Relaxed point defects in Ag2CdGeTe3Se (Cm)

Each is one defect in a periodic cell, named by the atoms that it adds and removes. Nearby atoms may have rearranged, and its site needn't be the most stable one. Unless it was free, the lattice is the bulk crystal's, which may come from another functional.

One interstitial Ag atom (Ag13Cd6Ge6Se6Te18, charge -1), relaxed in r2SCAN+rVV10:
49
Lattice="-4.2892 -8.8463 6.2321 4.2892 -8.8463 -6.2321 8.7866 -4.4231 6.2556" pbc="T T T"
Se 4.167 -8.835 -4.564
Cd 6.467 -8.894 -3.143
Ge 2.254 -8.849 -3.096
Ag 4.532 -13.237 -1.916
Te 6.72 -11.263 -1.702
Te 2.138 -10.944 -1.528
Te 2.079 -6.78 -1.488
Ag 4.454 -15.367 -0.037
Ag 4.484 -11.133 -0.021
Ag 4.308 -6.418 0.03
Ag 8.68 -10.89 0.187
Te 4.706 -8.79 1.396
Se 4.98 -4.357 1.423
Te 4.512 -17.682 1.451
Te 0.239 -13.286 1.524
Se 4.281 -13.259 1.545
Te 8.991 -13.264 1.519
Te -0.185 -4.481 1.519
Se 0.035 -8.903 1.665
Se 8.718 -8.78 1.679
Ge 2.705 -4.382 2.495
Ge 2.379 -13.27 3.036
Cd 6.55 -13.272 2.997
Cd 2.374 -8.789 3.03
Ge 6.558 -17.72 3.059
Ge -1.885 -8.883 3.109
Ge 6.739 -8.828 3.052
Cd -2.1 -13.27 3.168
Te 2.257 -11.168 4.546
Te 2.376 -6.405 4.471
Te 6.576 -15.622 4.607
Te 2.234 -15.348 4.585
Te 6.547 -10.93 4.577
Te 6.555 -6.775 4.63
Te 6.565 -19.762 4.669
Te -2.222 -10.916 4.737
Te -2.158 -6.808 4.683
Ag 0.044 -11.16 6.199
Ag 4.368 -15.599 6.265
Ag 8.689 -15.392 6.344
Ag 4.358 -10.981 6.286
Ag 4.344 -6.72 6.327
Ag 8.707 -20.031 6.358
Ag 8.608 -11.238 6.386
Ag 8.625 -6.552 6.448
Te 4.917 -13.28 7.691
Se 4.131 -8.867 7.795
Cd 6.28 -8.876 9.28
Cd 2.656 -13.278 9.356

One interstitial Ag atom (Ag13Cd6Ge6Se6Te18, atomic moments summing to 0.7 μB), relaxed in r2SCAN+rVV10:
49
Lattice="-4.2892 -8.8463 6.2321 4.2892 -8.8463 -6.2321 8.7866 -4.4231 6.2556" pbc="T T T"
Se 4.213 -8.845 -4.619
Ge 2.299 -8.848 -3.158
Ag 4.431 -13.237 -1.781
Te 6.628 -11.179 -1.617
Te 2.146 -10.947 -1.59
Te 2.102 -6.795 -1.562
Ag 4.325 -6.499 -0.04
Ag 4.319 -15.381 0.064
Ag 4.376 -11.124 0.078
Ag 8.697 -10.891 0.151
Te 4.668 -8.785 1.449
Se 4.658 -4.394 1.414
Te 4.603 -17.713 1.464
Te 0.27 -13.287 1.487
Te 9.011 -13.253 1.499
Te 0.209 -4.435 1.497
Se 4.313 -13.261 1.619
Se -0.008 -8.865 1.624
Se 8.708 -8.804 1.675
Ge 2.65 -4.412 2.853
Cd 2.218 -17.7 3.035
Ge 2.37 -13.273 3.049
Cd 2.299 -8.831 3.026
Ge 6.67 -17.71 3.061
Cd -2.077 -13.267 3.119
Cd 6.617 -13.263 3.056
Ge -1.939 -8.873 3.059
Ge 6.738 -8.834 3.059
Te 6.556 -19.784 4.621
Te 6.604 -15.634 4.624
Te 2.27 -15.35 4.594
Te 2.249 -11.188 4.576
Te 6.563 -10.905 4.623
Te -2.175 -6.788 4.627
Te 6.538 -6.756 4.607
Te 2.278 -6.496 4.596
Te -2.215 -10.901 4.677
Ag 0.024 -11.135 6.176
Ag 8.682 -20.025 6.318
Ag 4.396 -15.627 6.281
Ag 8.724 -15.381 6.338
Ag 4.357 -10.974 6.285
Ag 4.368 -6.711 6.326
Ag 8.661 -11.187 6.358
Ag 8.617 -6.545 6.365
Te 4.827 -13.284 7.669
Se 4.26 -8.859 7.783
Cd 2.482 -13.276 9.244
Cd 6.468 -8.869 9.201
